Relaxed structures: amorphous As25Sb25Se50

A learned potential made each cell by melting and quenching, and DFT then relaxed it at 0 K.

A cell of the glass, with its volume free (As25Sb25Se50), relaxed in r2SCAN+rVV10:
100
Lattice="14.3248 0 0 0 14.3248 0 0 0 14.3248" pbc="T T T"
Se 8.596 2.407 0.011
Se 6.446 5.804 0.08
Sb 13.129 1.732 0.203
As 11.773 4.115 0.347
As 12.029 7.828 0.771
As 6.319 12.518 0.906
Se 3.054 0.605 1.138
As 4.861 9.129 1.137
Sb 2.087 3.778 1.345
As 8.561 13.471 1.455
Sb 10.055 6.314 1.718
Se 1.991 11.384 1.66
Se 0.536 5.851 1.93
Sb 1.765 8.722 1.889
As 6.031 7.11 2.038
Sb 10.543 10.416 2.182
As 8.56 1.514 2.31
As 4.768 13.821 2.35
Se 5.59 3.102 2.42
Se 13.079 12.904 2.405
Se 10.957 1.332 2.547
As 6.108 10.7 2.645
Se 8.826 8.568 2.748
Se 0.431 2.747 3.044
Sb 3.893 6.053 3.335
Se 13.892 9.251 3.257
As 0.407 11.475 3.521
Se 9.091 12.385 3.503
As 7.114 4.589 3.653
As 4.108 11.832 3.726
Sb 1.339 0.496 3.938
Se 3.207 8.431 4.115
Sb 5.524 1.269 4.332
As 10.796 6.136 4.332
Sb 11.76 13.788 4.486
Se 13.122 5.66 4.891
Sb 10.85 3.555 4.965
Se 8.173 3.168 5.283
Se 5.561 5.49 5.268
Se 3.196 1.665 5.417
Se 5.717 12.648 5.459
Se 13.675 1.001 5.585
Sb 8.305 7.425 6.083
Se 12.955 11.572 6.381
Se 2.13 12.169 6.357
Se 10.603 8.692 6.74
Se 6.654 9.353 6.677
Se 8.884 12.032 6.771
Sb 9.43 0.231 6.954
As 12.773 5.688 7.315
Sb 4.15 13.384 7.444
Se 10.884 4.089 7.55
Se 0.422 4.296 7.6
Sb 0.191 13.179 7.779
Se 0.133 8.333 8.005
Se 7.24 0.606 8.318
Se 4.87 3.22 8.287
Sb 10.956 11.558 8.259
Sb 7.472 3.229 8.41
Se 3.531 6.782 8.398
Se 7.87 6.362 8.456
Se 11.194 14.191 8.802
As 10.688 7.825 9.009
Se 4.775 11.354 9.057
Sb 6.814 8.654 9.171
Sb 13.688 2.666 9.339
As 12.773 9.267 9.49
As 4.6 5.091 9.753
Sb 1.291 6.83 9.801
Se 0.875 11.73 9.904
Se 1.903 2.045 9.966
Se 9.223 9.524 9.998
Se 12.93 4.721 10.747
As 5.315 12.943 10.778
Se 7.575 3.616 11.026
As 2.696 4.061 11.11
As 13.74 13.235 11.168
Sb 2.494 8.949 11.417
As 5.946 1.954 11.462
As 13.282 7.923 11.519
Se 7.431 12.041 11.517
Se 11.923 11.714 11.708
As 8.672 14.115 11.705
Se 9.654 6.314 12.071
Se 12.099 1.24 12.194
Sb 10.809 3.88 12.168
As 5.711 7.167 12.567
Se 3.867 12.156 12.556
Se 4.322 3.223 12.726
Sb 10.891 8.468 12.745
Sb 2.609 0.108 12.802
Se 0.347 9.408 12.83
Se 3.328 6.931 12.939
As 7.097 0.79 13.379
Se 0.426 13.132 13.381
Se 0.901 2.96 13.489
Se 6.2 9.334 13.478
Sb 10.616 13.245 13.463
Sb 13.594 5.905 13.986
Se 9.334 10.906 14.265

A cell of the glass, with its volume free (As25Sb25Se50), relaxed in r2SCAN+rVV10:
100
Lattice="14.4305 0 0 0 14.4305 0 0 0 14.4305" pbc="T T T"
Sb 6.552 10.916 0.162
As 8.758 1.683 0.399
Se 0.305 12.771 0.578
Se 6.868 3.185 0.651
Sb 0.748 10.195 0.71
Se 0.06 2.024 1.001
Se 3.302 4.198 0.99
Se 0.385 6.143 1.334
As 10.696 10.514 1.277
Se 11.332 14.404 1.479
As 2.758 6.481 1.67
Se 6.836 14.063 1.719
Se 11.248 4.008 1.872
Se 8.728 6.787 2.084
Sb 1.166 3.827 2.437
As 6.397 7.301 2.363
Se 2.707 10.728 2.41
As 11.816 8.627 2.492
Se 7.666 10.452 2.466
Sb 12.743 12.358 2.646
Sb 2.062 13.292 2.696
Sb 12.506 1.816 2.785
Sb 6.547 1.924 2.94
Se 13.98 9.636 3.007
Se 3.961 1.844 3.274
Sb 8.818 13.237 3.354
Se 5.864 5.29 3.636
Sb 5.563 11.579 3.879
Sb 8.435 4.906 4.007
Se 14.352 13.698 4.203
Se 9.71 1.125 4.349
As 10.638 9.393 4.563
Se 11.148 11.645 4.914
Sb 4.191 7.898 5.073
As 14.339 6.718 5.311
Se 3.223 12.963 5.335
Se 7.091 13.091 5.352
Se 5.901 9.723 5.649
Sb 4.215 0.893 5.69
Se 8.968 6.604 5.917
Se 12.196 7.816 6.024
Se 1.802 1.994 6.137
As 2.232 4.389 6.085
Se 2.323 9.403 6.133
As 8.667 1.133 6.543
Se 7.428 3.202 6.542
As 14.195 4.597 6.604
Se 13.947 11.277 6.704
Se 5.357 6.477 7.002
As 1.108 7.692 7.222
Se 8.479 10.467 7.503
Sb 9.596 4.722 7.633
Se 10.693 1.637 7.818
Sb 13.333 9.183 8.033
Sb 1.577 12.075 8.11
Se 0.096 14.2 8.16
As 2.83 4.473 8.502
As 3.606 6.817 8.609
Sb 10.147 8.799 8.563
Sb 10.847 13.557 8.647
As 0.444 5.088 9.008
Se 11.68 6.18 8.952
Sb 1.73 1.468 9.208
Se 4.279 10.243 9.172
Se 4.47 14.174 9.177
As 7.585 5.476 9.29
Se 8.365 13.718 9.488
Se 14.053 2.939 9.774
Sb 8.04 11.192 9.993
Se 8.409 7.576 10.251
Se 10.575 10.585 10.454
Se 0.631 11.172 10.477
As 1.718 7.692 10.755
Sb 5.818 1.421 10.924
As 11.544 4.797 10.881
As 4.848 6.91 10.856
Sb 4.643 12.213 10.865
Se 11.883 14.172 10.941
Se 7.95 3.92 11.073
As 3.746 9.099 11.226
As 10.465 1.657 11.283
Se 3.852 3.111 11.487
Se 1.306 0.135 11.717
Se 14.084 8.222 11.868
As 2.108 12.239 11.979
As 2.932 6.175 12.293
Sb 13.55 5.749 12.522
Sb 9.638 5.83 12.515
Se 8.596 0.684 12.662
Se 5.106 0.046 13.082
Se 11.978 2.325 13.072
Se 8.6 11.689 13.237
Sb 2.959 1.511 13.303
Se 6.955 8.58 13.436
Sb 10.117 9.405 13.355
Se 12.244 10.846 13.839
Se 11.749 6.78 14.063
As 10.261 3.561 14.178
As 3.557 7.766 14.163
As 5.803 6.704 14.405

A cell of the glass, with its volume free (As25Sb25Se50), relaxed in r2SCAN+rVV10:
100
Lattice="14.2378 0 0 0 14.2378 0 0 0 14.2378" pbc="T T T"
Se 10.93 4.368 0.114
Sb 7.513 10.788 0.169
Se 7.402 3.03 0.34
As 2.799 6.366 0.258
Sb 13.68 1.999 0.354
As 2.183 11.257 0.528
Se 11.758 7.904 0.866
Se 1.885 2.312 1.14
As 4.051 9.493 1.159
As 13.077 12.661 1.245
Se 10.388 0.685 1.52
As 3.927 4.654 1.715
As 0.059 10.511 1.662
Se 9.655 10.957 1.701
Se 5.693 6.302 1.942
Se 5.823 10.769 2.182
Se 2.35 12.869 2.305
Sb 9.965 3.477 2.421
Se 9.097 6.141 2.68
As 12.236 0.298 2.829
As 11.861 9.001 3.01
As 2.762 8.94 3.202
Se 7.512 13.747 3.309
Se 2.361 5.414 3.378
Sb 1.214 3.085 3.621
Se 12.289 3.975 3.567
Se 13.693 7.565 3.744
Se 6.987 3.325 3.936
As 7.05 5.764 3.905
Se 3.416 1.743 4.076
Se 11.516 12.553 4.2
Sb 2.991 11.315 4.337
Sb 10.477 7.592 4.806
Se 8.353 9.145 4.835
Sb 5.407 13.509 4.802
Se 4.255 8.331 5.04
Sb 9.13 13.093 5.245
Se 0.71 11.126 5.552
As 9.985 1.35 5.718
Se 14.066 0.897 5.81
Sb 12.615 3.106 6.083
As 2.892 6.543 6.053
Sb 14.125 8.658 6.055
Se 0.58 4.383 6.251
Se 11.745 9.61 6.299
Sb 7.838 2.969 6.388
Se 6.396 11.771 6.472
Sb 3.347 2.023 6.623
Se 4.722 5.01 6.615
Sb 12.776 13.072 6.747
Se 5.962 1.17 6.834
Sb 7.084 8.325 6.974
Se 2.938 13.632 7.04
Se 8.699 6.253 7.276
As 10.563 0.048 7.755
Se 12.309 6.116 7.855
Se 2.692 7.376 8.371
Se 8.55 9.956 8.399
Sb 4.997 12.792 8.439
Se 3.971 10.48 8.883
As 11.257 7.966 9.064
Sb 4.11 5.358 9.2
Sb 12.195 1.591 9.268
Se 14.127 13.668 9.327
Se 9.682 3.04 9.352
Se 0.064 10.081 9.485
Se 11.139 11.322 9.496
Se 2.175 3.391 9.595
Sb 14.201 5.978 9.624
Sb 7.997 5.542 9.706
Se 6.121 7.548 9.88
Se 8.156 13.613 9.916
Sb 3.902 1.536 10.126
As 13.135 8.279 10.709
As 7.835 10.072 10.68
As 13.157 11.911 10.675
As 10.177 6.632 10.887
Sb 2.704 11.171 11.033
Se 5.953 2.795 11.117
As 9.464 11.995 11.125
Sb 9.034 1.477 11.329
Se 12.819 4.506 11.316
Se 11.473 0.622 11.586
Se 2.543 8.707 11.763
As 9.397 8.581 12.126
Se 2.752 0.705 12.339
Sb 5.053 8.02 12.271
As 5.858 13.565 12.289
Se 3.889 5.693 12.413
Sb 0.709 3.696 12.568
Se 4.826 11.427 12.716
Sb 8.753 4.731 13.032
As 5.244 2.917 13.492
Se 7.907 7.277 13.583
Se 14.187 13.785 13.704
Se 7.698 13.359 13.853
As 4.531 0.557 13.954
As 12.898 9.698 13.991
Se 0.537 5.748 14.212
As 11.192 11.631 14.21

A cell of the glass, with its volume free (As25Sb25Se50), relaxed in r2SCAN+rVV10:
100
Lattice="14.3723 0 0 0 14.3723 0 0 0 14.3723" pbc="T T T"
Se 3.18 8.955 0.14
Se 5.151 12.069 0.347
Sb 5.897 3.861 0.69
Sb 10.274 9.537 0.821
Se 9.383 7.111 1.142
Se 14.292 7.764 1.425
Se 1.329 12.289 1.369
Se 11.883 12.22 1.562
Se 12.219 4.487 1.713
Se 3.755 4.978 1.702
Sb 0.369 5.188 1.658
Sb 2.622 0.23 1.826
Se 0.549 1.743 2
As 8.287 12.733 2.029
Se 5.477 1.575 2.133
Se 8.596 10.424 2.637
As 11.925 0.017 2.688
Se 7.24 4.888 2.679
As 12.487 7.983 2.973
Se 9.054 1.921 3.096
Se 5.545 8.112 3.121
As 5.99 13.07 3.144
As 3.155 8.423 3.34
As 5.13 5.782 3.503
As 3.417 10.956 3.574
As 6.867 2.127 4.027
Sb 9.641 13.937 4.033
Se 0.604 5.318 4.244
Se 13.566 9.743 4.206
Se 5.677 11.013 4.407
As 13.542 13.541 4.392
Se 2.654 13.871 4.39
As 12.692 5.953 4.582
Sb 0.307 1.597 4.668
Se 12.155 2.515 4.809
Se 6.559 14.368 5.176
Se 3.548 3.124 5.411
Se 10.23 8.477 5.412
As 2.077 10.643 5.725
Se 2.799 8.353 5.766
Sb 5.87 4.095 6.061
Sb 3.8 0.727 6.427
Se 8.239 11.717 6.428
Se 12.311 13.395 6.449
Se 9.217 4.833 6.54
Sb 12.43 9.371 6.481
Se 6.999 8.067 6.557
Se 12.973 6.787 6.88
Se 9.17 1.38 7.06
Sb 11.766 1.529 7.146
Se 1.309 0.918 7.527
Se 3.332 11.831 7.506
Sb 9.252 7.233 7.556
As 5.61 6.645 7.92
As 10.023 11.097 7.913
As 6.543 11.033 8.018
Se 6.073 2.637 8.121
Sb 1.217 6.187 8.127
Sb 1.033 12.84 8.287
Se 14.178 3.975 8.404
Sb 8.553 3.383 8.659
Se 3.984 8.324 8.729
As 6.595 13.312 9.088
As 10.258 13.257 9.111
Se 3.175 4.581 9.27
As 8.348 10.21 9.575
Se 7.027 6.195 9.728
As 1.336 3.257 10.11
Se 11.709 9.057 10.085
As 12.259 6.732 10.475
As 3.513 0.485 10.596
Se 10.951 2.408 10.614
As 0.376 7.051 10.594
Sb 13.986 10.273 10.568
As 8.392 12.513 10.606
As 12.194 12.695 10.572
As 4.942 12.835 10.846
Se 1.504 13.467 10.81
Sb 13.185 1.023 10.903
Se 7.279 1.784 11.275
Sb 3.637 8.083 11.259
Sb 4.738 5.393 11.555
Se 5.729 9.532 11.689
As 0.532 4.881 11.816
Sb 9.476 1.55 12.589
Se 11.049 12.368 12.571
Se 3.813 0.994 12.938
Se 11.874 6.91 12.865
Sb 6.165 14.13 12.864
Sb 8.673 7.064 13.012
Se 14.219 10.108 13.049
Se 2.466 5.063 13.137
Se 8.706 9.72 13.074
Se 13.075 1.199 13.411
Sb 11.954 4.296 13.496
Sb 2.792 11.388 13.705
Se 9.374 3.875 13.821
Se 6.11 6.545 13.765
Sb 13.341 12.748 13.837
Sb 5.828 9.361 14.334

A cell of the glass, with its volume free (As25Sb25Se50), relaxed in r2SCAN+rVV10:
100
Lattice="14.3231 0 0 0 14.3231 0 0 0 14.3231" pbc="T T T"
Se 6.074 12.869 0.207
Se 13.616 11.357 0.709
Se 13.961 4.624 0.775
Se 3.479 9.899 0.874
Se 6.374 3.14 1.106
As 10.36 2.748 1.232
Sb 3.814 3.768 1.159
Se 9.554 11.577 1.363
Sb 11.709 13.1 1.744
Se 14.188 0.888 1.83
Se 3.528 1.222 1.999
As 11.118 6.677 2.036
Sb 0.763 6.542 2.122
Sb 2.254 11.941 2.055
Se 9.612 0.754 2.212
Sb 6.045 0.974 2.642
Sb 12.683 3.138 2.561
Se 12.997 8.063 2.678
Se 7.623 6.975 2.856
As 9.587 8.406 3.046
As 3.721 7.499 3.402
Se 4.312 12.628 3.489
Se 4.805 5.339 3.746
As 0.992 0.113 3.761
Se 1.214 10.319 3.833
As 11.594 5.269 4.002
Se 9.519 4.092 4.221
As 2.223 2.162 4.346
Se 5.13 9.236 4.324
Se 0.661 5.367 4.464
Se 5.838 2.387 4.874
Se 11.719 10.619 4.931
As 8.069 5.875 4.97
Se 12.577 2.113 5.066
As 13.328 14.175 5.232
Sb 3.262 10.826 5.371
Se 8.029 11.63 5.363
Sb 2.947 6.1 5.52
As 9.496 7.909 5.465
Sb 8.401 0.558 5.811
As 3.979 1.049 5.805
Sb 12.171 8.157 5.854
As 10.053 11.389 6.634
As 1.096 2.61 6.668
Sb 7.058 9.486 6.745
Se 2.091 8.715 6.841
Se 10.537 13.74 6.898
As 8.793 2.918 7.161
Se 12.048 4.646 7.423
As 0.006 0.47 7.453
Se 1.924 13.358 7.523
Se 3.324 2.569 7.595
As 11.166 2.388 7.656
Se 5.61 6.919 7.67
Se 6.855 0.038 7.85
Sb 13.904 10.642 7.885
Se 5.09 10.939 7.963
As 0.674 6.17 8.265
Se 12.119 8.745 8.392
As 14.04 3.937 8.507
Sb 3.84 8.583 8.753
As 7.477 2.046 9.068
Se 9.077 5.925 9.077
Se 8.469 9.77 9.08
Se 12.637 12.505 9.238
Se 2.722 5.581 9.419
Se 1.094 10.138 9.958
Se 11.23 2.275 10.051
Sb 6.946 7.165 10.062
Sb 6.914 11.626 10.055
Sb 2.516 13.473 10.207
Se 4.895 0.273 10.436
Se 1.095 1.31 10.408
As 9.268 1.013 10.496
As 14.109 7.093 10.483
Se 5.879 4.967 11.132
Se 12.773 5.16 11.125
Sb 10.478 6.424 11.226
Sb 13.853 11.748 11.408
Se 5.1 10.356 11.513
As 1.674 5.88 11.616
Se 11.839 10.222 11.773
As 3.443 7.554 12.173
Se 8.591 11.189 12.318
As 8.895 2.192 12.654
Se 3.296 3.099 12.867
Se 9.484 4.595 12.88
Se 8.005 7.852 12.86
Sb 4.873 0.668 13.022
Sb 1.171 1.557 12.985
Sb 1.969 9.642 13.111
As 11.283 2.007 13.36
Se 2.59 13.691 13.356
Sb 6.689 5.688 13.485
Se 11.826 14.001 13.547
Se 0.062 7.931 13.665
Sb 6.533 10.141 13.655
Sb 8.619 13.302 13.992
Sb 12.205 9.387 14.203
Se 4.282 6.72 14.253

A cell of the glass, with its volume free (As25Sb25Se50), relaxed in r2SCAN+rVV10:
100
Lattice="14.349 0 0 0 14.349 0 0 0 14.349" pbc="T T T"
Se 0.538 8.952 0.13
Se 3.141 1.7 0.209
Se 1.412 12.844 0.431
Se 11.535 7.375 0.499
Se 5.89 7.755 0.535
Se 12.679 0.94 0.928
Sb 8.312 6.184 0.92
As 7.354 12.705 0.93
Se 4.915 12.623 1.236
Se 12.064 11.393 1.296
As 7.17 1.923 1.418
Se 10.199 4.3 1.653
Sb 0.223 10.969 1.924
Sb 1.117 0.457 2.125
Sb 3.043 5.52 2.382
Se 7.889 10.867 2.428
Se 8.144 14.33 2.535
Se 6.639 5.104 2.672
Sb 4.792 2.476 2.817
Sb 11.917 13.499 2.794
Se 0.549 5.966 3.035
Sb 4.92 9.396 3.36
Sb 11.706 6.719 3.614
Se 3.568 0.16 3.675
Se 9.245 7.639 3.773
Sb 1.132 8.373 3.86
Se 14.284 13.194 3.92
Se 12.265 2.947 4.009
Se 3.805 7.161 4.316
Se 12.815 8.98 4.286
Se 3.203 11.069 4.467
Se 1.679 3.148 4.618
Sb 8.392 5.317 4.655
Sb 7.433 11.93 4.762
Se 6.063 2.55 5.117
Se 6.513 9.515 5.438
As 12.17 0.975 5.498
As 13.802 4.007 5.541
Se 9.872 11.45 5.482
As 2.438 1.074 5.646
Se 9.793 0.906 5.999
Se 11.265 5.768 6.195
As 6.698 6.545 6.378
As 1.056 9.043 6.476
As 4.494 1.918 6.873
Sb 3.285 4.363 7.014
Sb 4.083 11.066 6.977
Se 1.903 12.525 7.198
As 9.985 13.143 7.202
As 12.812 2.542 7.292
Se 12.444 12.957 7.266
Sb 12.051 7.939 7.391
Se 3.202 8.619 7.394
Se 0.183 7.04 7.497
Se 6.609 13.664 7.596
As 8.515 7.654 7.722
As 7.922 2.556 8.248
As 6.709 4.807 8.179
As 0.537 1.719 8.373
Se 1.292 3.972 8.689
As 9.87 4.109 8.825
Se 7.132 9.258 8.911
Se 4.656 4.902 9.27
As 8.348 5.951 9.564
Se 10.851 10.585 9.726
Sb 1.959 13.285 9.701
Se 3.675 0.942 9.834
Se 11.419 7.074 9.843
Sb 0.418 9.155 9.822
Sb 12.281 12.756 9.862
Sb 6.009 14.065 9.991
As 10.124 14.281 10.169
As 13.336 1.529 10.334
Se 3.701 11.5 10.308
Se 7.189 2.124 10.438
Sb 8.852 11.926 10.712
Se 12.848 3.819 10.771
As 10.524 3.253 11.092
Sb 6.54 8.012 11.131
As 13.44 7.249 11.17
Se 2.398 8.08 11.161
Se 0.206 11.16 11.652
Se 5.78 10.348 12.194
Se 0.273 0.935 12.268
As 10.106 5.324 12.369
Sb 2.625 3.439 12.53
Se 8.723 8.471 12.492
Sb 2.564 10.314 12.511
As 10.481 0.246 12.621
Sb 12.693 9.094 13.045
Se 4.629 4.986 13.085
Se 9.876 12.267 13.105
Se 7.981 4.593 13.176
As 12.877 13.881 13.294
Sb 4.442 14.051 13.463
Se 6.706 1.02 13.584
Se 1.066 4.932 13.897
As 7.167 9.572 14.01
Sb 3.039 6.781 14.108
As 11.72 4.988 14.346
